Relaxed structures from a DFT study of Ag at the coincidence interface of Cu(111) with Ru(0001)

They can include metastable forms and reference structures, such as a clean host or a free molecule. Learned potentials proposed many of the starting structures, and made any amorphous part.

A periodic cell (AgCu90Ru48), relaxed in r2SCAN with the first 25 atoms held:
139
Lattice="8.8487 2.1895 0 -6.3205 6.5684 0 0 0 23.3596" pbc="T T T"
Ru 1.865 1.82 19.224
Ru -0.64 2.51 19.224
Ru 6.286 2.876 19.211
Ru 3.736 3.631 19.201
Ru 1.248 4.398 19.211
Ru -1.245 5.075 19.206
Ru 5.706 5.415 19.201
Ru -3.764 5.81 19.211
Ru 3.176 6.228 19.201
Ru -6.305 6.564 19.224
Ru 0.625 6.946 19.206
Ru -1.931 7.631 19.206
Cu 0.414 1.442 21.442
Cu 3.009 1.428 21.478
Cu 5.542 1.465 21.459
Cu 1.751 3.516 21.503
Cu -0.872 3.696 21.478
Cu 6.797 3.752 21.503
Cu 0.398 5.747 21.459
Cu -4.779 5.815 21.503
Cu -2.171 5.871 21.459
Cu 1.633 7.959 21.478
Cu 4.341 3.645 21.597
Cu -3.459 3.742 21.597
Cu 2.886 5.696 21.597
Cu 1.684 0.739 0.171
Cu -2.12 2.926 0.217
Cu 0.394 2.899 0.173
Cu 2.965 2.903 0.216
Cu 5.526 2.897 0.228
Cu 8.019 2.892 0.171
Cu -3.394 5.145 0.229
Cu -0.877 5.104 0.189
Cu 1.643 5.055 0.23
Cu -2.09 7.305 0.187
Cu 0.421 7.257 0.187
Cu 2.93 7.269 0.216
Cu 4.207 5.095 0.274
Cu 1.677 2.185 2.249
Cu -5.889 6.56 2.248
Cu -0.849 2.17 2.252
Cu 4.224 2.185 2.263
Cu 6.76 2.166 2.257
Cu -2.119 4.373 2.271
Cu 0.396 4.358 2.265
Cu 2.937 4.361 2.284
Cu 5.48 4.365 2.284
Cu 1.683 6.546 2.265
Cu -3.368 6.581 2.258
Cu -0.844 6.558 2.255
Cu 4.212 6.565 2.284
Cu 0.424 1.453 4.314
Cu 2.959 1.466 4.309
Cu 5.49 1.452 4.313
Cu -3.372 3.642 4.338
Cu -0.849 3.632 4.328
Cu 1.674 3.637 4.329
Cu 4.214 3.642 4.332
Cu 6.743 3.637 4.319
Cu -4.623 5.839 4.316
Cu -2.104 5.834 4.319
Cu 0.421 5.827 4.319
Cu 2.951 5.822 4.326
Cu 1.7 8.017 4.31
Cu 1.725 0.75 6.352
Cu -2.111 2.902 6.393
Cu 0.414 2.905 6.403
Cu 2.944 2.93 6.386
Cu 5.476 2.912 6.382
Cu 7.996 2.922 6.358
Cu -3.359 5.105 6.39
Cu -0.838 5.096 6.372
Cu 1.687 5.097 6.383
Cu 4.22 5.097 6.4
Cu -2.089 7.303 6.362
Cu 0.446 7.298 6.368
Cu 2.976 7.27 6.351
Cu 4.174 2.203 8.428
Cu -2.079 4.341 8.438
Cu 1.706 6.546 8.427
Cu -3.286 6.552 8.439
Cu -0.817 6.568 8.39
Cu -0.865 2.216 8.494
Cu 6.691 2.188 8.45
Cu 1.701 2.259 8.489
Cu 0.436 4.391 8.451
Cu 2.96 4.405 8.478
Cu 5.47 4.351 8.478
Cu 4.285 6.512 8.484
Ag -5.86 6.569 8.505
Cu 5.333 1.455 10.441
Cu -1.996 5.74 10.439
Cu 0.487 5.963 10.449
Cu 2.88 1.349 10.517
Cu -0.696 3.671 10.543
Cu 0.422 1.487 10.64
Cu -3.288 3.593 10.582
Cu 4.147 3.633 10.572
Cu 1.737 3.712 10.566
Cu 6.687 3.667 10.559
Cu -4.533 5.747 10.608
Cu 2.979 5.924 10.578
Cu 1.574 8.137 10.593
Ru 1.471 0.366 12.826
Ru 3.399 2.188 12.824
Ru 0.826 2.883 12.823
Ru 7.818 3.243 12.823
Ru -1.716 3.626 12.833
Ru 5.294 4.001 12.831
Ru 2.74 4.69 12.832
Ru 0.188 5.406 12.839
Ru -2.345 6.212 12.837
Ru 4.61 6.55 12.841
Ru 2.119 7.233 12.842
Ru -0.374 7.999 12.836
Ru 1.897 1.806 14.942
Ru -0.64 2.529 14.945
Ru 6.318 2.896 14.94
Ru 1.264 4.354 14.944
Ru -1.276 5.083 14.921
Ru -3.798 5.814 14.943
Ru 0.634 6.902 14.926
Ru -1.897 7.646 14.919
Ru 2.529 8.73 14.948
Ru 3.791 3.632 14.959
Ru 5.679 5.445 14.963
Ru 3.164 6.172 14.969
Ru 3.366 2.166 17.1
Ru 0.835 2.902 17.099
Ru 7.788 3.257 17.1
Ru -1.687 3.627 17.1
Ru 5.258 3.983 17.118
Ru 2.729 4.728 17.118
Ru 0.2 5.458 17.078
Ru -2.314 6.184 17.08
Ru 4.64 6.548 17.12
Ru -4.844 6.913 17.101
Ru 2.1 7.279 17.101
Ru -0.429 7.999 17.079

A periodic cell (AgCu90Ru48), relaxed in r2SCAN with the first 25 atoms held:
139
Lattice="8.8487 2.1895 0 -6.3205 6.5684 0 0 0 23.3596" pbc="T T T"
Ru 1.865 1.82 19.224
Ru -0.64 2.51 19.224
Ru 6.286 2.876 19.211
Ru 3.736 3.631 19.201
Ru 1.248 4.398 19.211
Ru -1.245 5.075 19.206
Ru 5.706 5.415 19.201
Ru -3.764 5.81 19.211
Ru 3.176 6.228 19.201
Ru -6.305 6.564 19.224
Ru 0.625 6.946 19.206
Ru -1.931 7.631 19.206
Cu 0.414 1.442 21.442
Cu 3.009 1.428 21.478
Cu 5.542 1.465 21.459
Cu 1.751 3.516 21.503
Cu -0.872 3.696 21.478
Cu 6.797 3.752 21.503
Cu 0.398 5.747 21.459
Cu -4.779 5.815 21.503
Cu -2.171 5.871 21.459
Cu 1.633 7.959 21.478
Cu 4.341 3.645 21.597
Cu -3.459 3.742 21.597
Cu 2.886 5.696 21.597
Cu 1.688 0.733 0.172
Cu -2.112 2.919 0.217
Cu 0.4 2.893 0.173
Cu 2.969 2.897 0.216
Cu 5.531 2.89 0.228
Cu 8.025 2.886 0.174
Cu -3.387 5.14 0.227
Cu -0.87 5.1 0.185
Cu 1.651 5.051 0.229
Cu -2.086 7.299 0.185
Cu 0.428 7.252 0.186
Cu 2.938 7.264 0.218
Cu 4.215 5.09 0.274
Cu -0.834 6.55 2.247
Cu -0.836 2.156 2.256
Cu 1.685 2.174 2.251
Cu 4.23 2.173 2.261
Cu 6.771 2.154 2.262
Cu 0.408 4.348 2.257
Cu 5.496 4.35 2.283
Cu -2.103 4.362 2.262
Cu 2.95 4.354 2.281
Cu -5.878 6.549 2.257
Cu 1.697 6.539 2.264
Cu -3.359 6.568 2.257
Cu 4.227 6.555 2.283
Cu 0.442 1.433 4.33
Cu 2.962 1.437 4.309
Cu 5.497 1.439 4.311
Cu -3.338 3.624 4.322
Cu -0.824 3.614 4.321
Cu 1.691 3.626 4.318
Cu 4.232 3.625 4.322
Cu 6.769 3.613 4.332
Cu -4.608 5.819 4.329
Cu -2.087 5.816 4.307
Cu 0.431 5.819 4.301
Cu 2.972 5.819 4.324
Cu 1.718 8.002 4.324
Cu 2.964 2.874 6.348
Cu 1.683 5.106 6.341
Cu 1.718 0.699 6.4
Cu -2.064 2.871 6.391
Cu 0.451 2.886 6.403
Cu 5.498 2.894 6.385
Cu 8.047 2.884 6.406
Cu -3.326 5.08 6.38
Cu -0.821 5.073 6.358
Cu 4.273 5.099 6.352
Cu -2.081 7.269 6.356
Cu 0.449 7.286 6.359
Cu 2.998 7.274 6.394
Cu 4.233 2.119 8.422
Cu 6.761 2.174 8.443
Cu -2.06 4.304 8.437
Cu 0.408 4.35 8.445
Cu -3.312 6.521 8.445
Cu -0.801 6.527 8.382
Cu 1.722 6.632 8.427
Cu -0.801 2.133 8.498
Cu 1.69 2.122 8.494
Cu 5.552 4.336 8.472
Ag 2.977 4.382 8.481
Cu -5.841 6.544 8.496
Cu 4.304 6.583 8.477
Cu 5.416 1.388 10.426
Cu -1.964 5.692 10.446
Cu 0.544 5.903 10.431
Cu 2.949 1.306 10.527
Cu -0.681 3.609 10.545
Cu 1.655 8.117 10.534
Cu 0.46 1.422 10.604
Cu -3.287 3.57 10.576
Cu 1.756 3.633 10.614
Cu 4.201 3.554 10.619
Cu 6.709 3.634 10.563
Cu -4.548 5.762 10.564
Cu 3.012 5.923 10.626
Ru 1.471 0.364 12.82
Ru 3.384 2.191 12.833
Ru 0.812 2.878 12.831
Ru 7.819 3.246 12.82
Ru -1.722 3.633 12.831
Ru 5.297 4.006 12.844
Ru 2.735 4.689 12.841
Ru 0.182 5.413 12.833
Ru -2.35 6.218 12.834
Ru 4.608 6.555 12.833
Ru 2.108 7.239 12.835
Ru -0.386 8.008 12.84
Ru 1.891 1.807 14.945
Ru -0.646 2.531 14.948
Ru 6.316 2.899 14.944
Ru 1.258 4.356 14.941
Ru -1.28 5.086 14.922
Ru -3.801 5.817 14.944
Ru 0.63 6.905 14.921
Ru -1.9 7.649 14.921
Ru 2.526 8.731 14.946
Ru 3.788 3.635 14.962
Ru 5.675 5.451 14.966
Ru 3.16 6.177 14.964
Ru 3.364 2.167 17.101
Ru 0.833 2.904 17.1
Ru 7.787 3.258 17.101
Ru -1.689 3.629 17.101
Ru 5.257 3.985 17.12
Ru 2.726 4.731 17.117
Ru 0.198 5.46 17.078
Ru -2.315 6.185 17.079
Ru 4.638 6.55 17.12
Ru -4.846 6.914 17.101
Ru 2.098 7.28 17.101
Ru -0.43 8 17.08

A periodic cell (AgCu90Ru48), relaxed in r2SCAN with the first 25 atoms held:
139
Lattice="8.8487 2.1895 0 -6.3205 6.5684 0 0 0 23.3596" pbc="T T T"
Ru 1.865 1.82 19.224
Ru -0.64 2.51 19.224
Ru 6.286 2.876 19.211
Ru 3.736 3.631 19.201
Ru 1.248 4.398 19.211
Ru -1.245 5.075 19.206
Ru 5.706 5.415 19.201
Ru -3.764 5.81 19.211
Ru 3.176 6.228 19.201
Ru -6.305 6.564 19.224
Ru 0.625 6.946 19.206
Ru -1.931 7.631 19.206
Cu 0.414 1.442 21.442
Cu 3.009 1.428 21.478
Cu 5.542 1.465 21.459
Cu 1.751 3.516 21.503
Cu -0.872 3.696 21.478
Cu 6.797 3.752 21.503
Cu 0.398 5.747 21.459
Cu -4.779 5.815 21.503
Cu -2.171 5.871 21.459
Cu 1.633 7.959 21.478
Cu 4.341 3.645 21.597
Cu -3.459 3.742 21.597
Cu 2.886 5.696 21.597
Cu 1.69 0.742 0.17
Cu -2.112 2.928 0.218
Cu 0.402 2.901 0.172
Cu 2.972 2.906 0.218
Cu 5.533 2.9 0.231
Cu 8.026 2.894 0.172
Cu -3.385 5.15 0.226
Cu -0.868 5.108 0.186
Cu 1.653 5.058 0.23
Cu -2.083 7.31 0.186
Cu 0.431 7.261 0.188
Cu 2.94 7.271 0.216
Cu 4.218 5.098 0.275
Cu 1.69 2.191 2.249
Cu -0.828 6.566 2.249
Cu -0.834 2.172 2.252
Cu 4.237 2.191 2.269
Cu 6.776 2.17 2.264
Cu -2.102 4.38 2.263
Cu 0.412 4.364 2.258
Cu 2.957 4.369 2.285
Cu 5.499 4.368 2.29
Cu -5.875 6.563 2.25
Cu -3.355 6.59 2.256
Cu 1.703 6.552 2.264
Cu 4.234 6.572 2.283
Cu 0.446 1.451 4.313
Cu 2.968 1.476 4.319
Cu 5.508 1.459 4.318
Cu -3.337 3.646 4.337
Cu -0.826 3.638 4.314
Cu 4.239 3.65 4.341
Cu 6.774 3.636 4.335
Cu 1.701 3.651 4.319
Cu -4.6 5.848 4.322
Cu -2.088 5.848 4.303
Cu 0.446 5.838 4.306
Cu 2.991 5.844 4.324
Cu 1.724 8.021 4.322
Cu -0.835 5.123 6.328
Cu 1.753 5.142 6.342
Cu 1.73 0.739 6.39
Cu -2.062 2.9 6.4
Cu 0.451 2.892 6.355
Cu 2.967 2.944 6.394
Cu 5.512 2.917 6.392
Cu 8.053 2.907 6.399
Cu -3.33 5.109 6.38
Cu 4.266 5.114 6.402
Cu -2.083 7.318 6.36
Cu 0.469 7.301 6.371
Cu 3.014 7.314 6.389
Cu 4.216 2.214 8.427
Cu 6.779 2.204 8.446
Cu -2.102 4.336 8.439
Cu -3.311 6.546 8.439
Cu -0.821 6.635 8.388
Cu 1.792 6.662 8.448
Cu -0.813 2.138 8.502
Cu 1.751 2.16 8.485
Ag 0.478 4.412 8.468
Cu 3.045 4.415 8.481
Cu 5.515 4.364 8.48
Cu -5.814 6.588 8.486
Cu 4.281 6.569 8.476
Cu 5.417 1.5 10.428
Cu -1.931 5.752 10.435
Cu 2.966 1.325 10.522
Cu 0.555 6.059 10.511
Cu 1.707 8.193 10.535
Cu 0.492 1.477 10.593
Cu -3.264 3.621 10.582
Cu -0.675 3.647 10.61
Cu 4.196 3.637 10.571
Cu 1.805 3.667 10.605
Cu 6.723 3.689 10.563
Cu -4.537 5.777 10.555
Cu 3.023 5.913 10.582
Ru 3.385 2.191 12.827
Ru 0.816 2.879 12.828
Ru 7.817 3.244 12.815
Ru -1.73 3.625 12.849
Ru 5.292 3.997 12.835
Ru 2.735 4.692 12.837
Ru 0.174 5.396 12.846
Ru -2.354 6.209 12.835
Ru 4.602 6.552 12.835
Ru -4.855 6.927 12.815
Ru 2.101 7.229 12.824
Ru -0.389 7.994 12.839
Ru 1.89 1.803 14.942
Ru -0.646 2.525 14.948
Ru 6.314 2.894 14.936
Ru 1.259 4.351 14.946
Ru -1.283 5.082 14.93
Ru -3.804 5.813 14.943
Ru 0.629 6.901 14.925
Ru -1.902 7.645 14.916
Ru 2.524 8.727 14.943
Ru 3.786 3.631 14.959
Ru 5.669 5.446 14.967
Ru 3.156 6.175 14.965
Ru 3.363 2.165 17.099
Ru 0.833 2.901 17.1
Ru 7.785 3.255 17.1
Ru -1.69 3.626 17.101
Ru 5.256 3.982 17.118
Ru 2.726 4.729 17.118
Ru 0.198 5.458 17.078
Ru -2.318 6.185 17.08
Ru 4.636 6.548 17.12
Ru -4.847 6.912 17.101
Ru 2.097 7.279 17.101
Ru -0.432 7.998 17.08

A periodic cell (AgCu90Ru48), relaxed in r2SCAN with the first 25 atoms held:
139
Lattice="8.8487 2.1895 0 -6.3205 6.5684 0 0 0 23.3596" pbc="T T T"
Ru 1.865 1.82 19.224
Ru -0.64 2.51 19.224
Ru 6.286 2.876 19.211
Ru 3.736 3.631 19.201
Ru 1.248 4.398 19.211
Ru -1.245 5.075 19.206
Ru 5.706 5.415 19.201
Ru -3.764 5.81 19.211
Ru 3.176 6.228 19.201
Ru -6.305 6.564 19.224
Ru 0.625 6.946 19.206
Ru -1.931 7.631 19.206
Cu 0.414 1.442 21.442
Cu 3.009 1.428 21.478
Cu 5.542 1.465 21.459
Cu 1.751 3.516 21.503
Cu -0.872 3.696 21.478
Cu 6.797 3.752 21.503
Cu 0.398 5.747 21.459
Cu -4.779 5.815 21.503
Cu -2.171 5.871 21.459
Cu 1.633 7.959 21.478
Cu 4.341 3.645 21.597
Cu -3.459 3.742 21.597
Cu 2.886 5.696 21.597
Cu 1.683 0.74 0.17
Cu -2.121 2.925 0.216
Cu 0.394 2.898 0.172
Cu 2.964 2.904 0.218
Cu 5.525 2.896 0.228
Cu 8.018 2.892 0.17
Cu -3.395 5.146 0.228
Cu -0.877 5.104 0.186
Cu 1.644 5.055 0.23
Cu -2.091 7.305 0.186
Cu 0.422 7.255 0.185
Cu 2.931 7.269 0.216
Cu 4.207 5.096 0.275
Cu -0.85 2.167 2.248
Cu -5.889 6.562 2.248
Cu -0.843 6.556 2.247
Cu 1.675 2.188 2.251
Cu 4.221 2.185 2.264
Cu 6.761 2.162 2.255
Cu -2.12 4.372 2.263
Cu 0.397 4.357 2.26
Cu 2.938 4.365 2.289
Cu 5.481 4.361 2.284
Cu 1.686 6.546 2.265
Cu -3.369 6.583 2.256
Cu 4.212 6.566 2.286
Cu 5.487 1.448 4.305
Cu 0.423 1.456 4.316
Cu 2.948 1.466 4.313
Cu -3.37 3.635 4.329
Cu -0.85 3.63 4.315
Cu 1.675 3.644 4.331
Cu 4.213 3.641 4.337
Cu 6.748 3.623 4.319
Cu -4.624 5.843 4.319
Cu -2.105 5.832 4.304
Cu 0.424 5.826 4.309
Cu 2.954 5.832 4.339
Cu 1.707 8.018 4.311
Cu -2.104 7.299 6.346
Cu 0.452 7.3 6.344
Cu 1.69 0.745 6.376
Cu -2.106 2.875 6.369
Cu 0.413 2.918 6.395
Cu 2.937 2.929 6.389
Cu 5.476 2.9 6.379
Cu 8.025 2.908 6.382
Cu -3.357 5.097 6.365
Cu -0.835 5.095 6.351
Cu 1.691 5.113 6.39
Cu 4.22 5.1 6.403
Cu 2.985 7.303 6.386
Cu -0.796 6.592 8.335
Cu 4.17 2.189 8.417
Cu 6.752 2.196 8.419
Cu -2.084 4.288 8.364
Cu -3.38 6.566 8.384
Cu 1.746 6.606 8.423
Cu -0.832 2.158 8.473
Cu 1.667 2.212 8.472
Cu 5.464 4.338 8.465
Cu 0.434 4.4 8.451
Cu 2.951 4.401 8.474
Cu -5.869 6.576 8.467
Cu 4.259 6.555 8.468
Cu 5.407 1.522 10.408
Ag -2.009 5.736 10.434
Cu 0.559 5.97 10.447
Cu 2.875 1.386 10.5
Cu -0.674 3.58 10.534
Cu 6.701 3.668 10.545
Cu -4.658 5.779 10.537
Cu 1.634 8.147 10.52
Cu 0.439 1.437 10.586
Cu -3.349 3.543 10.568
Cu 4.142 3.615 10.567
Cu 1.737 3.697 10.552
Cu 2.992 5.894 10.571
Ru 3.399 2.181 12.826
Ru 0.823 2.876 12.81
Ru 7.817 3.243 12.809
Ru -1.719 3.63 12.83
Ru 5.293 3.998 12.825
Ru 2.736 4.687 12.827
Ru 0.18 5.402 12.838
Ru 4.609 6.563 12.827
Ru -4.844 6.926 12.812
Ru 2.109 7.234 12.817
Ru -0.39 7.994 12.835
Ru -2.346 6.213 12.932
Ru 1.893 1.806 14.941
Ru -0.64 2.526 14.938
Ru 6.317 2.896 14.934
Ru 1.262 4.35 14.938
Ru -1.272 5.075 14.942
Ru 0.635 6.902 14.92
Ru -1.896 7.656 14.942
Ru 2.526 8.727 14.938
Ru 3.79 3.633 14.956
Ru 5.675 5.444 14.955
Ru -3.81 5.811 14.96
Ru 3.16 6.174 14.957
Ru 3.362 2.168 17.102
Ru 0.833 2.902 17.099
Ru 7.788 3.257 17.098
Ru -1.689 3.623 17.101
Ru 5.258 3.983 17.116
Ru 2.728 4.729 17.116
Ru 0.203 5.459 17.08
Ru -2.315 6.184 17.087
Ru 4.637 6.545 17.12
Ru -4.848 6.915 17.102
Ru 2.1 7.279 17.098
Ru -0.425 8 17.081

A periodic cell (AgCu90Ru48), relaxed in r2SCAN with the first 25 atoms held:
139
Lattice="8.8487 2.1895 0 -6.3205 6.5684 0 0 0 23.3596" pbc="T T T"
Ru 1.865 1.82 19.224
Ru -0.64 2.51 19.224
Ru 6.286 2.876 19.211
Ru 3.736 3.631 19.201
Ru 1.248 4.398 19.211
Ru -1.245 5.075 19.206
Ru 5.706 5.415 19.201
Ru -3.764 5.81 19.211
Ru 3.176 6.228 19.201
Ru -6.305 6.564 19.224
Ru 0.625 6.946 19.206
Ru -1.931 7.631 19.206
Cu 0.414 1.442 21.442
Cu 3.009 1.428 21.478
Cu 5.542 1.465 21.459
Cu 1.751 3.516 21.503
Cu -0.872 3.696 21.478
Cu 6.797 3.752 21.503
Cu 0.398 5.747 21.459
Cu -4.779 5.815 21.503
Cu -2.171 5.871 21.459
Cu 1.633 7.959 21.478
Cu 4.341 3.645 21.597
Cu -3.459 3.742 21.597
Cu 2.886 5.696 21.597
Cu 1.682 0.737 0.172
Cu -2.121 2.922 0.216
Cu 0.393 2.895 0.173
Cu 2.962 2.901 0.218
Cu 5.523 2.893 0.228
Cu 8.017 2.889 0.171
Cu -3.395 5.144 0.228
Cu -0.878 5.101 0.185
Cu 1.643 5.053 0.229
Cu -2.093 7.302 0.186
Cu 0.421 7.254 0.184
Cu 2.93 7.267 0.216
Cu 4.206 5.093 0.275
Cu -0.845 6.55 2.246
Cu -0.85 2.161 2.252
Cu 1.673 2.181 2.256
Cu 4.217 2.178 2.264
Cu 6.756 2.158 2.256
Cu -2.12 4.366 2.262
Cu 0.396 4.352 2.259
Cu 2.935 4.359 2.287
Cu 5.478 4.356 2.283
Cu 1.683 6.544 2.262
Cu -5.892 6.557 2.251
Cu -3.371 6.578 2.259
Cu 4.211 6.562 2.284
Cu 0.421 1.445 4.327
Cu 5.479 1.437 4.305
Cu 2.944 1.455 4.323
Cu -3.371 3.629 4.326
Cu -0.849 3.62 4.315
Cu 1.672 3.635 4.333
Cu 4.207 3.631 4.329
Cu 6.744 3.619 4.321
Cu -4.628 5.836 4.321
Cu -2.106 5.824 4.304
Cu 0.424 5.819 4.305
Cu 2.95 5.827 4.329
Cu 1.696 8.014 4.312
Cu -0.827 5.087 6.343
Cu 0.437 7.285 6.349
Cu 1.691 0.726 6.399
Cu -2.105 2.879 6.372
Cu 0.414 2.9 6.404
Cu 2.934 2.914 6.395
Cu 5.469 2.882 6.364
Cu 8.013 2.904 6.395
Cu -3.359 5.091 6.363
Cu 1.693 5.101 6.384
Cu 4.212 5.09 6.38
Cu -2.111 7.281 6.359
Cu 2.966 7.301 6.372
Cu 4.167 2.164 8.423
Cu 6.736 2.166 8.423
Cu -2.054 4.344 8.367
Cu 5.466 4.304 8.401
Cu 0.452 4.376 8.442
Cu -3.365 6.527 8.438
Cu -0.823 6.555 8.361
Cu 1.722 6.588 8.416
Cu 4.216 6.561 8.408
Cu -0.849 2.165 8.498
Cu 1.673 2.183 8.492
Cu 2.96 4.384 8.475
Cu -5.885 6.572 8.474
Cu 5.368 1.425 10.417
Cu -1.981 5.776 10.409
Cu 0.485 5.94 10.426
Cu 2.892 1.311 10.528
Ag -3.301 3.585 10.516
Cu 6.694 3.559 10.543
Cu -0.659 3.66 10.549
Cu -4.666 5.792 10.542
Cu 1.633 8.1 10.517
Cu 0.419 1.447 10.593
Cu 4.133 3.548 10.573
Cu 1.746 3.667 10.555
Cu 2.923 5.891 10.56
Ru 3.394 2.186 12.829
Ru 0.821 2.88 12.816
Ru 7.82 3.246 12.816
Ru 5.292 3.996 12.842
Ru 2.74 4.69 12.828
Ru 0.186 5.408 12.831
Ru -2.345 6.208 12.833
Ru -4.845 6.932 12.817
Ru 2.116 7.236 12.825
Ru -0.38 8.004 12.829
Ru -1.707 3.625 12.86
Ru 4.6 6.564 12.88
Ru 1.895 1.807 14.943
Ru -0.639 2.526 14.947
Ru 6.319 2.896 14.939
Ru 1.263 4.354 14.939
Ru -1.274 5.086 14.924
Ru -3.797 5.82 14.949
Ru 0.633 6.904 14.92
Ru -1.896 7.647 14.918
Ru 2.528 8.731 14.943
Ru 3.789 3.632 14.959
Ru 5.677 5.446 14.97
Ru 3.157 6.174 14.969
Ru 3.365 2.166 17.1
Ru 0.835 2.904 17.099
Ru 7.788 3.257 17.101
Ru -1.686 3.628 17.102
Ru 5.258 3.982 17.119
Ru 2.728 4.729 17.118
Ru 0.201 5.459 17.077
Ru -2.313 6.185 17.081
Ru 4.638 6.549 17.121
Ru -4.845 6.914 17.101
Ru 2.099 7.28 17.1
Ru -0.428 7.999 17.079

A periodic cell (AgCu90Ru48), relaxed in r2SCAN with the first 25 atoms held:
139
Lattice="8.8487 2.1895 0 -6.3205 6.5684 0 0 0 23.3596" pbc="T T T"
Ru 1.865 1.82 19.224
Ru -0.64 2.51 19.224
Ru 6.286 2.876 19.211
Ru 3.736 3.631 19.201
Ru 1.248 4.398 19.211
Ru -1.245 5.075 19.206
Ru 5.706 5.415 19.201
Ru -3.764 5.81 19.211
Ru 3.176 6.228 19.201
Ru -6.305 6.564 19.224
Ru 0.625 6.946 19.206
Ru -1.931 7.631 19.206
Cu 0.414 1.442 21.442
Cu 3.009 1.428 21.478
Cu 5.542 1.465 21.459
Cu 1.751 3.516 21.503
Cu -0.872 3.696 21.478
Cu 6.797 3.752 21.503
Cu 0.398 5.747 21.459
Cu -4.779 5.815 21.503
Cu -2.171 5.871 21.459
Cu 1.633 7.959 21.478
Cu 4.341 3.645 21.597
Cu -3.459 3.742 21.597
Cu 2.886 5.696 21.597
Cu 1.678 0.734 0.172
Cu -2.123 2.919 0.215
Cu 0.39 2.894 0.17
Cu 2.96 2.9 0.216
Cu 5.521 2.89 0.228
Cu 8.015 2.886 0.172
Cu -3.4 5.141 0.229
Cu -0.883 5.099 0.184
Cu 1.64 5.052 0.228
Cu -2.097 7.3 0.185
Cu 0.418 7.251 0.186
Cu 2.927 7.264 0.22
Cu 4.205 5.092 0.275
Cu -0.853 2.157 2.249
Cu 1.667 2.179 2.248
Cu -0.854 6.547 2.246
Cu 4.212 2.175 2.26
Cu 6.754 2.153 2.258
Cu -2.129 4.359 2.262
Cu 0.385 4.352 2.255
Cu 2.93 4.358 2.283
Cu 5.476 4.351 2.282
Cu 1.676 6.538 2.27
Cu -5.898 6.55 2.258
Cu -3.381 6.571 2.258
Cu 4.205 6.556 2.292
Cu 0.418 1.437 4.326
Cu 2.933 1.447 4.309
Cu 5.473 1.434 4.301
Cu -3.382 3.617 4.336
Cu -0.861 3.615 4.314
Cu 1.653 3.638 4.312
Cu 4.201 3.629 4.322
Cu 6.748 3.616 4.316
Cu -4.637 5.824 4.335
Cu -2.121 5.807 4.3
Cu 0.405 5.818 4.313
Cu 2.941 5.819 4.341
Cu 1.69 8.003 4.327
Cu 2.888 2.927 6.336
Cu 5.491 2.903 6.339
Cu -2.119 7.242 6.321
Cu 1.688 0.714 6.407
Cu -2.113 2.874 6.385
Cu 0.395 2.892 6.391
Cu 8.019 2.889 6.399
Cu -3.375 5.065 6.385
Cu -0.853 5.068 6.357
Cu 1.664 5.104 6.383
Cu 4.2 5.075 6.406
Cu 0.417 7.283 6.369
Cu 2.963 7.282 6.4
Ag 4.149 2.173 8.438
Cu 6.76 2.168 8.448
Cu -2.09 4.307 8.431
Cu 0.422 4.355 8.439
Cu -0.826 6.498 8.387
Cu 1.705 6.587 8.435
Cu -0.866 2.141 8.49
Cu 1.593 2.167 8.494
Cu 2.903 4.428 8.479
Cu 5.478 4.382 8.474
Cu -5.888 6.541 8.498
Cu -3.398 6.466 8.453
Cu 4.225 6.527 8.481
Cu -2.032 5.693 10.438
Cu 0.482 5.902 10.433
Cu 5.36 1.377 10.501
Cu -0.71 3.618 10.53
Cu 1.601 8.103 10.541
Cu 2.855 1.279 10.574
Cu 0.398 1.422 10.599
Cu -3.312 3.577 10.58
Cu 4.139 3.631 10.621
Cu 6.661 3.626 10.558
Cu 1.732 3.653 10.551
Cu -4.635 5.733 10.564
Cu 2.954 5.884 10.58
Ru 1.474 0.364 12.817
Ru 3.4 2.19 12.835
Ru 0.821 2.88 12.812
Ru 7.817 3.247 12.817
Ru -1.718 3.635 12.829
Ru 5.299 4.005 12.843
Ru 2.736 4.688 12.832
Ru 0.19 5.414 12.84
Ru -2.34 6.221 12.836
Ru 4.611 6.557 12.834
Ru 2.118 7.238 12.832
Ru -0.37 8.008 12.863
Ru 1.895 1.808 14.941
Ru -0.64 2.532 14.941
Ru 1.263 4.354 14.939
Ru -1.275 5.085 14.921
Ru -3.797 5.817 14.939
Ru 0.637 6.904 14.93
Ru -1.896 7.65 14.928
Ru 2.53 8.732 14.944
Ru 6.321 2.902 14.95
Ru 3.791 3.636 14.963
Ru 5.679 5.451 14.963
Ru 3.164 6.175 14.963
Ru 3.365 2.167 17.101
Ru 0.835 2.904 17.099
Ru 7.79 3.259 17.101
Ru -1.686 3.628 17.1
Ru 5.258 3.986 17.12
Ru 2.728 4.731 17.117
Ru 0.201 5.458 17.078
Ru -2.314 6.184 17.08
Ru 4.64 6.55 17.119
Ru -4.844 6.914 17.1
Ru 2.102 7.281 17.1
Ru -0.428 8 17.083
